Relaxed surfaces of CuSb3Ti2 (P-4m2)

Miller indices refer to the conventional cell with roughly a = 3.8 Å, c = 8.0 Å. A slab's termination, or an adsorbate's site, needn't be the most stable one. Unless it was free, the lattice is the bulk crystal's, which may come from another functional.

A (001) slab (2 Cu, 6 Sb and 4 Ti atoms), relaxed in r2SCAN:
12
Lattice="3.7815 0 0 0 3.7815 0 0 0 29.1996" pbc="T T F"
Sb 0 1.891 7.497
Ti 1.891 0 8.301
Cu 0 0 10.373
Sb 1.891 1.891 10.494
Ti 0 1.891 12.639
Sb 1.891 0 13.559
Sb 0 1.891 15.64
Ti 1.891 0 16.56
Sb 1.891 1.891 18.705
Cu 0 0 18.827
Ti 0 1.891 20.898
Sb 1.891 0 21.703

A (001) slab with H added as an adsorbate (8 Cu, 1 H, 24 Sb and 16 Ti atoms), relaxed in r2SCAN with the first 24 atoms held:
49
Lattice="7.5631 0 0 0 7.5631 0 0 0 29.1996" pbc="T T F"
Sb 0 1.891 6.246
Sb 3.782 1.891 6.246
Sb 0 5.672 6.246
Sb 3.782 5.672 6.246
Ti 1.891 0 7.051
Ti 5.672 0 7.051
Ti 1.891 3.782 7.051
Ti 5.672 3.782 7.051
Cu 0 0 9.122
Cu 3.782 0 9.122
Cu 0 3.782 9.122
Cu 3.782 3.782 9.122
Sb 1.891 1.891 9.244
Sb 5.672 1.891 9.244
Sb 1.891 5.672 9.244
Sb 5.672 5.672 9.244
Ti 0 1.891 11.389
Ti 3.782 1.891 11.389
Ti 0 5.672 11.389
Ti 3.782 5.672 11.389
Sb 1.891 0 12.309
Sb 5.672 0 12.309
Sb 1.891 3.782 12.309
Sb 5.672 3.782 12.309
Sb 0 1.922 14.372
Sb 3.782 1.903 14.388
Sb 0 5.641 14.372
Sb 3.782 5.661 14.388
Ti 1.864 0 15.273
Ti 5.699 0 15.273
Ti 1.904 3.782 15.363
Ti 5.659 3.782 15.363
Cu 0 0 17.327
Cu 3.782 0 17.474
Sb 1.895 1.876 17.474
Sb 5.669 1.876 17.474
Sb 1.895 5.687 17.474
Sb 5.669 5.687 17.474
Cu 3.782 3.782 17.791
Cu 0 3.782 17.859
H 0 0 18.955
Ti 0 1.689 19.707
Ti 3.782 1.823 19.722
Ti 3.782 5.74 19.722
Ti 0 5.874 19.707
Sb 1.839 3.782 20.327
Sb 5.724 3.782 20.327
Sb 1.974 0 20.893
Sb 5.589 0 20.893

A (001) slab with H added as an adsorbate (8 Cu, 1 H, 24 Sb and 16 Ti atoms), relaxed in r2SCAN with the first 24 atoms held:
49
Lattice="7.5631 0 0 0 7.5631 0 0 0 29.1996" pbc="T T F"
Sb 0 1.891 6.246
Sb 3.782 1.891 6.246
Sb 0 5.672 6.246
Sb 3.782 5.672 6.246
Ti 1.891 0 7.051
Ti 5.672 0 7.051
Ti 1.891 3.782 7.051
Ti 5.672 3.782 7.051
Cu 0 0 9.122
Cu 3.782 0 9.122
Cu 0 3.782 9.122
Cu 3.782 3.782 9.122
Sb 1.891 1.891 9.244
Sb 5.672 1.891 9.244
Sb 1.891 5.672 9.244
Sb 5.672 5.672 9.244
Ti 0 1.891 11.389
Ti 3.782 1.891 11.389
Ti 0 5.672 11.389
Ti 3.782 5.672 11.389
Sb 1.891 0 12.309
Sb 5.672 0 12.309
Sb 1.891 3.782 12.309
Sb 5.672 3.782 12.309
Sb 0.004 1.905 14.38
Sb 3.778 1.905 14.38
Sb 0.004 5.658 14.38
Sb 3.778 5.658 14.38
Ti 1.891 0 15.271
Ti 5.672 0 15.278
Ti 5.672 3.782 15.323
Ti 1.891 3.782 15.358
Sb 5.672 1.887 17.436
Sb 5.672 5.676 17.436
Cu 3.797 0 17.53
Cu 7.547 0 17.53
Sb 1.891 1.849 17.476
Sb 1.891 5.714 17.476
Cu 0.01 3.782 17.701
Cu 3.771 3.782 17.701
Ti 3.796 1.851 19.653
Ti 7.549 1.851 19.653
Ti 3.796 5.713 19.653
Ti 7.549 5.713 19.653
Sb 5.672 3.782 20.295
Sb 1.891 3.782 20.365
Sb 5.672 0 20.534
Sb 1.891 0 20.737
H 1.891 0 22.445

A (001) slab (8 Cu, 24 Sb and 16 Ti atoms), relaxed in r2SCAN with the first 24 atoms held:
48
Lattice="7.5631 0 0 0 7.5631 0 0 0 29.1996" pbc="T T F"
Sb 0 1.891 6.246
Sb 3.782 1.891 6.246
Sb 0 5.672 6.246
Sb 3.782 5.672 6.246
Ti 1.891 0 7.051
Ti 5.672 0 7.051
Ti 1.891 3.782 7.051
Ti 5.672 3.782 7.051
Cu 0 0 9.122
Cu 3.782 0 9.122
Cu 0 3.782 9.122
Cu 3.782 3.782 9.122
Sb 1.891 1.891 9.244
Sb 5.672 1.891 9.244
Sb 1.891 5.672 9.244
Sb 5.672 5.672 9.244
Ti 0 1.891 11.389
Ti 3.782 1.891 11.389
Ti 0 5.672 11.389
Ti 3.782 5.672 11.389
Sb 1.891 0 12.309
Sb 5.672 0 12.309
Sb 1.891 3.782 12.309
Sb 5.672 3.782 12.309
Sb 0 1.895 14.384
Sb 3.782 1.896 14.38
Sb 0 5.668 14.384
Sb 3.782 5.667 14.38
Ti 1.891 0 15.297
Ti 5.672 0 15.297
Ti 1.891 3.782 15.322
Ti 5.672 3.782 15.322
Cu 0 0 17.545
Sb 1.892 1.884 17.453
Sb 5.671 1.884 17.453
Sb 1.892 5.679 17.453
Sb 5.671 5.679 17.453
Cu 3.782 0 17.557
Cu 0 3.782 17.642
Cu 3.782 3.782 17.653
Ti 0 1.866 19.658
Ti 3.782 1.867 19.663
Ti 0 5.697 19.658
Ti 3.782 5.696 19.663
Sb 1.89 3.782 20.402
Sb 5.673 3.782 20.402
Sb 1.891 0 20.516
Sb 5.672 0 20.516

A (001) slab with CH3 added as an adsorbate (1 C, 8 Cu, 3 H, 24 Sb and 16 Ti atoms), relaxed in r2SCAN with the first 24 atoms held:
52
Lattice="7.5631 0 0 0 7.5631 0 0 0 29.1996" pbc="T T F"
Sb 0 1.891 6.246
Sb 3.782 1.891 6.246
Sb 0 5.672 6.246
Sb 3.782 5.672 6.246
Ti 1.891 0 7.051
Ti 5.672 0 7.051
Ti 1.891 3.782 7.051
Ti 5.672 3.782 7.051
Cu 0 0 9.122
Cu 3.782 0 9.122
Cu 0 3.782 9.122
Cu 3.782 3.782 9.122
Sb 1.891 1.891 9.244
Sb 5.672 1.891 9.244
Sb 1.891 5.672 9.244
Sb 5.672 5.672 9.244
Ti 0 1.891 11.389
Ti 3.782 1.891 11.389
Ti 0 5.672 11.389
Ti 3.782 5.672 11.389
Sb 1.891 0 12.309
Sb 5.672 0 12.309
Sb 1.891 3.782 12.309
Sb 5.672 3.782 12.309
Sb 0.004 1.906 14.38
Sb 3.778 1.905 14.381
Sb 0.004 5.657 14.38
Sb 3.778 5.658 14.381
Ti 1.89 0 15.271
Ti 5.674 0 15.276
Ti 5.672 3.781 15.326
Ti 1.892 3.781 15.36
Sb 5.673 1.882 17.44
Sb 5.673 5.681 17.439
Cu 3.794 0 17.521
Cu 7.552 0 17.525
Sb 1.891 1.851 17.476
Sb 1.892 5.712 17.476
Cu 0.006 3.782 17.707
Cu 3.777 3.782 17.694
Ti 7.551 1.835 19.653
Ti 3.793 1.85 19.653
Ti 3.794 5.713 19.653
Ti 7.55 5.728 19.653
Sb 5.68 3.781 20.294
Sb 1.886 3.782 20.375
Sb 5.666 0 20.569
Sb 1.9 7.562 20.731
C 1.909 7.561 22.911
H 2.941 0.052 23.25
H 1.351 0.862 23.265
H 1.444 6.644 23.263
